Relaxed surfaces of RuBe3 (Pmmn)

Miller indices refer to the conventional cell with roughly a = 4.5 Å, b = 3.7 Å, c = 4.4 Å. A slab's termination, or an adsorbate's site, needn't be the most stable one. Unless it was free, the lattice is the bulk crystal's, which may come from another functional.

A (001) slab (18 Be and 6 Ru atoms), relaxed in r2SCAN:
24
Lattice="3.6879 0 0 0 4.523 0 0 0 26.3568" pbc="T T F"
Be 0 1.237 7.359
Be 0 3.286 7.359
Be 1.844 0 7.797
Ru 1.844 2.262 8.274
Ru 0 0 9.293
Be 0 2.262 9.697
Be 1.844 1.154 10.337
Be 1.844 3.369 10.337
Be 0 1.106 11.614
Be 0 3.417 11.614
Be 1.844 0 12.286
Ru 1.844 2.262 12.647
Ru 0 0 13.71
Be 0 2.262 14.071
Be 1.844 1.156 14.743
Be 1.844 3.367 14.743
Be 0 1.108 16.02
Be 0 3.415 16.02
Be 1.844 0 16.66
Ru 1.844 2.262 17.064
Ru 0 0 18.083
Be 0 2.262 18.56
Be 1.844 1.025 18.998
Be 1.844 3.498 18.998

A (101) slab (24 Be and 8 Ru atoms), relaxed in r2SCAN:
32
Lattice="3.6879 0 0 0 6.3103 0 0 0 26.728" pbc="T T F"
Be 1.844 1.155 7.43
Be 0 6.096 7.717
Be 1.844 3.539 8.092
Ru 0 1.988 8.364
Be 0 4.322 9.011
Ru 1.844 5.862 9.048
Be 1.844 1.803 9.809
Be 0 0.551 10.091
Be 1.844 3.967 10.312
Be 0 2.74 10.664
Be 1.844 0.192 11.322
Ru 0 4.985 11.388
Ru 1.844 2.608 12.19
Be 0 1.057 12.267
Be 1.844 4.874 12.917
Be 0 3.601 13.206
Be 1.844 0.741 13.522
Be 0 5.778 13.811
Ru 0 1.734 14.538
Be 1.844 3.286 14.461
Ru 1.844 5.668 15.34
Be 0 4.15 15.406
Be 1.844 1.602 16.064
Be 0 0.375 16.416
Be 1.844 3.791 16.637
Be 0 2.539 16.919
Be 1.844 0.021 17.717
Ru 0 4.791 17.68
Ru 1.844 2.354 18.364
Be 0 0.803 18.636
Be 1.844 4.556 19.011
Be 0 3.187 19.298

A (102) slab (36 Be and 12 Ru atoms), relaxed in r2SCAN:
48
Lattice="3.6879 0 0 0 10.0595 0 0 0 27.152" pbc="T T F"
Be 0 9.475 7.429
Be 1.844 0.739 7.624
Be 0 7.525 8.256
Ru 1.844 8.78 8.693
Ru 0 1.235 8.791
Be 1.844 2.824 8.996
Be 1.844 6.546 9.208
Be 0 5.176 9.395
Be 0 9.384 9.97
Be 1.844 0.587 10.098
Be 0 3.188 10.143
Ru 1.844 4.702 10.621
Ru 0 7.156 10.565
Be 1.844 8.644 11.012
Be 0 1.202 11.2
Be 1.844 2.48 11.216
Be 0 5.312 11.92
Be 1.844 6.605 12.019
Be 0 9.166 12.185
Ru 1.844 0.619 12.612
Ru 0 3.126 12.574
Be 1.844 4.613 12.991
Be 0 7.189 13.155
Be 1.844 8.484 13.28
Be 0 1.249 13.872
Be 1.844 2.544 13.997
Be 0 5.12 14.161
Ru 0 9.114 14.54
Ru 1.844 6.607 14.578
Be 1.844 0.567 14.967
Be 0 3.128 15.133
Be 1.844 4.42 15.232
Be 0 7.253 15.936
Be 1.844 8.531 15.952
Be 0 1.089 16.14
Ru 0 5.031 16.531
Ru 1.844 2.577 16.587
Be 1.844 6.545 17.009
Be 0 9.145 17.054
Be 1.844 0.349 17.182
Be 1.844 4.556 17.757
Be 0 3.186 17.944
Be 0 6.909 18.156
Ru 1.844 8.498 18.361
Ru 0 0.953 18.459
Be 1.844 2.208 18.896
Be 0 8.994 19.528
Be 1.844 0.258 19.723

A (012) slab (36 Be and 12 Ru atoms), relaxed in r2SCAN:
48
Lattice="4.523 0 0 0 8.5887 0 0 0 24.4431" pbc="T T F"
Be 0 0.829 7.222
Be 1.099 5.082 7.52
Be 3.424 5.082 7.52
Ru 2.262 0.646 7.597
Be 1.152 2.744 7.631
Be 3.371 2.744 7.631
Be 2.262 6.96 7.59
Ru 0 7.139 7.597
Be 0 4.033 9.071
Be 1.165 8.207 9.308
Be 3.358 8.207 9.308
Ru 0 1.738 9.412
Ru 2.262 3.887 9.366
Be 1.114 6.015 9.459
Be 3.41 6.015 9.459
Be 2.262 1.552 9.663
Be 0 7.236 11.006
Be 1.151 2.818 11.204
Be 3.372 2.818 11.204
Ru 0 4.915 11.264
Ru 2.262 7.067 11.275
Be 1.112 0.592 11.364
Be 3.411 0.592 11.364
Be 2.262 4.743 11.559
Be 0 1.834 12.884
Be 1.15 5.984 13.079
Be 3.373 5.984 13.079
Ru 2.262 1.661 13.179
Be 1.11 3.759 13.239
Be 3.413 3.759 13.239
Ru 0 8.098 13.168
Be 2.262 7.929 13.437
Be 0 5.024 14.78
Be 1.148 0.561 14.984
Be 3.375 0.561 14.984
Ru 2.262 4.838 15.031
Ru 0 2.689 15.077
Be 1.097 6.958 15.136
Be 3.426 6.958 15.136
Be 2.262 2.544 15.372
Be 1.109 3.832 16.812
Be 3.414 3.832 16.812
Ru 0 5.93 16.846
Ru 2.262 8.026 16.846
Be 1.163 1.495 16.923
Be 3.36 1.495 16.923
Be 0 8.205 16.854
Be 2.262 5.747 17.221
